Relaxed surfaces of TaSi2N4 (P63/mmc)

Miller indices refer to the conventional cell with roughly a = 3.0 Å, c = 20.0 Å. A slab's termination, or an adsorbate's site, needn't be the most stable one. Unless it was free, the lattice is the bulk crystal's, which may come from another functional.

A (0001) slab (32 N, 16 Si and 8 Ta atoms), relaxed in r2SCAN:
56
Lattice="2.95 0 0 0 10.2243 0 0 0 31.8586" pbc="T T F"
N 1.475 0.851 7.449
N 0 3.408 7.449
N 1.475 5.963 7.449
N 0 8.52 7.449
Si 0 1.704 7.925
Si 1.475 4.259 7.93
Si 0 6.816 7.925
Si 1.475 9.371 7.93
N 0 1.704 9.664
N 1.475 4.261 9.668
N 0 6.816 9.664
N 1.475 9.373 9.668
Ta 0 0.012 10.922
Ta 1.475 2.562 10.922
Ta 0 5.124 10.922
Ta 1.475 7.674 10.922
N 0 1.704 12.18
N 1.475 4.261 12.175
N 0 6.816 12.18
N 1.475 9.373 12.175
Si 0 1.704 13.918
Si 1.475 4.259 13.914
Si 0 6.816 13.918
Si 1.475 9.371 13.914
N 1.475 0.851 14.392
N 0 3.408 14.391
N 1.475 5.963 14.392
N 0 8.52 14.391
N 0 1.705 17.467
N 1.475 4.26 17.468
N 0 6.817 17.467
N 1.475 9.372 17.468
Si 1.475 0.852 17.94
Si 0 3.409 17.945
Si 1.475 5.964 17.94
Si 0 8.521 17.945
N 1.475 0.852 19.679
N 0 3.408 19.684
N 1.475 5.964 19.679
N 0 8.52 19.684
Ta 1.475 2.544 20.937
Ta 0 5.106 20.937
Ta 1.475 7.656 20.937
Ta 0 10.219 20.937
N 1.475 0.852 22.195
N 0 3.408 22.19
N 1.475 5.964 22.195
N 0 8.52 22.19
Si 1.475 0.852 23.933
Si 0 3.409 23.929
Si 1.475 5.964 23.933
Si 0 8.521 23.929
N 0 1.705 24.41
N 1.475 4.26 24.409
N 0 6.817 24.41
N 1.475 9.372 24.409
